Relaxed crystal structures

Na5(CN)(CN2)2 (I4mm), relaxed in r2SCAN:
{"group": "I4mm", "cell": {"a": 7.211, "c": 6.579}, "sites": [["Na", "2a", 0, 0, 0], ["Na", "8c", 0.2448, 0.2448, 0.2622], ["C", "4b", 0, 0.5, 0.0075], ["N", "8d", 0.3291, 0, 0.0074], ["C", "2a", 0, 0, 0.5736], ["N", "2a", 0, 0, 0.3959]]}

Na4Mg(CN2)3 (Im-3m), relaxed in r2SCAN:
{"group": "Im-3m", "cell": {"a": 6.889}, "sites": [["Mg", "2a", 0, 0, 0], ["Na", "8c", 0.25, 0.25, 0.25], ["C", "6b", 0, 0.5, 0.5], ["N", "12e", 0.3215, 0, 0]]}

Na4Li(CN)(CN2)2 (I4mm), relaxed in r2SCAN:
{"group": "I4mm", "cell": {"a": 6.953, "c": 6.675}, "sites": [["Li", "2a", 0, 0, 0.04], ["Na", "8c", 0.2525, 0.2525, 0.2619], ["C", "4b", 0, 0.5, 0.0112], ["N", "8d", 0.3226, 0, 0.0113], ["C", "2a", 0, 0, 0.5485], ["N", "2a", 0, 0, 0.3735]]}

Na5(C2)(CN)(CN2) (Imm2), relaxed in r2SCAN:
{"group": "Imm2", "cell": {"a": 7.257, "b": 6.636, "c": 6.867}, "sites": [["Na", "2a", 0, 0, 0], ["Na", "8e", 0.2473, 0.2472, 0.2513], ["C", "2b", 0, 0.5, 0.4987], ["N", "4c", 0.3302, 0, -0.0013], ["C", "4d", 0, 0.4055, -0.0029], ["C", "2a", 0, 0, 0.5498], ["N", "2a", 0, 0, 0.3796]]}

Na4Mg(C2)(CN2)2 (I4mm), relaxed in r2SCAN:
{"group": "I4mm", "cell": {"a": 6.913, "c": 6.559}, "sites": [["Mg", "2a", 0, 0, 0.02], ["Na", "8c", 0.2575, 0.2575, 0.2377], ["C", "4b", 0, 0.5, -0.0085], ["N", "8d", 0.3219, 0, -0.0081], ["C", "2a", 0, 0, 0.5636], ["C", "2a", 0, 0, 0.3728]]}

Na6(C2)(CN2)2 (Fmmm), relaxed in r2SCAN:
{"group": "Fmmm", "cell": {"a": 4.975, "b": 10.293, "c": 14.888}, "sites": [["Na", "8h", 0, 0.1485, 0], ["Na", "16m", 0, 0.1516, 0.333], ["C", "8h", 0, 0.4389, 0], ["C", "8i", 0, 0, 0.1659], ["N", "16m", 0, 0.1197, 0.1657]]}

Na6(C2)(CN2)2 (C2/m), relaxed in r2SCAN:
{"group": "C2/m", "cell": {"a": 14.945, "b": 4.972, "c": 5.69, "beta": 116.38}, "sites": [["C", "4i", 0.0182, 0, 0.1231], ["C", "4i", 0.3327, 0, 0.0061], ["N", "4i", 0.3743, 0, 0.248], ["N", "4i", 0.2921, 0, -0.2357], ["Na", "4i", 0.2165, 0, 0.2992], ["Na", "4i", 0.5486, 0, 0.2896], ["Na", "4i", 0.8863, 0, 0.3233]]}

Na6(C2)(CN2)2 (C2/m), relaxed in r2SCAN:
{"group": "C2/m", "cell": {"a": 5.082, "b": 5.021, "c": 14.771, "beta": 92.15}, "sites": [["C", "4i", 0.0277, 0, 0.0416], ["C", "4i", 0.6502, 0, 0.3278], ["N", "4i", 0.7502, 0, 0.4052], ["N", "4i", 0.5497, 0, 0.2504], ["Na", "4i", 0.5413, 0, 0.0893], ["Na", "4i", 0.2368, 0, 0.4325], ["Na", "4i", 0.0626, 0, 0.2212]]}

Na6(C2)(CN2)2 (C2/m), relaxed in r2SCAN:
{"group": "C2/m", "cell": {"a": 10.786, "b": 3.565, "c": 10.532, "beta": 110.25}, "sites": [["C", "4i", 0.0608, 0, 0.0099], ["C", "4i", -0.0167, 0, 0.3307], ["N", "4i", 0.1051, 0, 0.3749], ["N", "4i", -0.1387, 0, 0.2851], ["Na", "4i", 0.1269, 0.5, 0.2079], ["Na", "4i", 0.1628, 0.5, 0.5564], ["Na", "4i", 0.1672, 0.5, 0.8848]]}
